Relaxed crystal structures

Pr2NiCrO6 (P21/c), relaxed in r2SCAN+U:
{"group": "P2_1/n", "cell": {"a": 5.487, "b": 5.538, "c": 7.682, "beta": 90.37}, "sites": [["Pr", "4e", 0.9891, 0.0427, 0.2515], ["Ni", "2b", 0.5, 0, 0], ["Cr", "2c", 0, 0.5, 0], ["O", "4e", 0.0768, 0.4856, 0.2402], ["O", "4e", 0.7194, 0.2901, 0.0428], ["O", "4e", 0.7034, 0.2743, 0.4594]]}

Pr2NiMnO6 (P21/c), relaxed in r2SCAN+U:
{"group": "P2_1/n", "cell": {"a": 5.464, "b": 5.48, "c": 7.719, "beta": 89.88}, "sites": [["Pr", "4e", 0.9919, 0.037, 0.2503], ["Ni", "2b", 0.5, 0, 0], ["Mn", "2c", 0, 0.5, 0], ["O", "4e", 0.0729, 0.4876, 0.2414], ["O", "4e", 0.7274, 0.2894, 0.039], ["O", "4e", 0.709, 0.2745, 0.4601]]}

In2Cr2O7 (I-4), relaxed in r2SCAN+U:
{"group": "I-4", "cell": {"a": 6.951, "c": 9.858}, "sites": [["In", "8g", 0.0173, 0.2349, 0.1424], ["Cr", "8g", 0.0112, 0.2538, 0.6207], ["O", "2a", 0, 0, 0], ["O", "2c", 0, 0.5, 0.25], ["O", "4e", 0, 0, 0.2949], ["O", "4f", 0, 0.5, 0.5634], ["O", "8g", 0.1801, 0.7817, 0.479], ["O", "8g", 0.2093, 0.2881, 0.7631]]}

CrGeO4 (I41/a), relaxed in HSE06:
{"group": "I4_1/a", "origin": 2, "cell": {"a": 8.755, "c": 5.808}, "sites": [["Cr", "8c", 0, 0, 0], ["Ge", "8d", 0, 0, 0.5], ["O", "16f", 0.1497, 0.1511, -0.0042], ["O", "16f", 0.1537, 0.152, 0.5027]]}

CrGeO4 (Pmn21), relaxed in r2SCAN+U:
{"group": "Pmn2_1", "cell": {"a": 2.891, "b": 8.839, "c": 4.419}, "sites": [["Cr", "2a", 0, 0.8754, 0], ["Ge", "2a", 0, 0.376, -0.002], ["O", "2a", 0, 0.0277, 0.2987], ["O", "2a", 0, 0.7218, 0.6891], ["O", "2a", 0, 0.5257, 0.3061], ["O", "2a", 0, 0.2244, 0.6946]]}

CrGeO4 (Pmn21), relaxed in r2SCAN+U:
{"group": "Pmn2_1", "cell": {"a": 2.893, "b": 17.664, "c": 4.414}, "sites": [["Cr", "2a", 0, 0.9373, 0], ["Cr", "2a", 0, 0.1878, -0.0032], ["Ge", "2a", 0, 0.4379, -0.0012], ["Ge", "2a", 0, 0.6863, -0.001], ["O", "2a", 0, 0.0138, 0.2999], ["O", "2a", 0, 0.8604, 0.6984], ["O", "2a", 0, 0.265, 0.3068], ["O", "2a", 0, 0.1118, 0.7004], ["O", "2a", 0, 0.5133, 0.3072], ["O", "2a", 0, 0.3626, 0.6916], ["O", "2a", 0, 0.7623, 0.302], ["O", "2a", 0, 0.611, 0.6908]]}
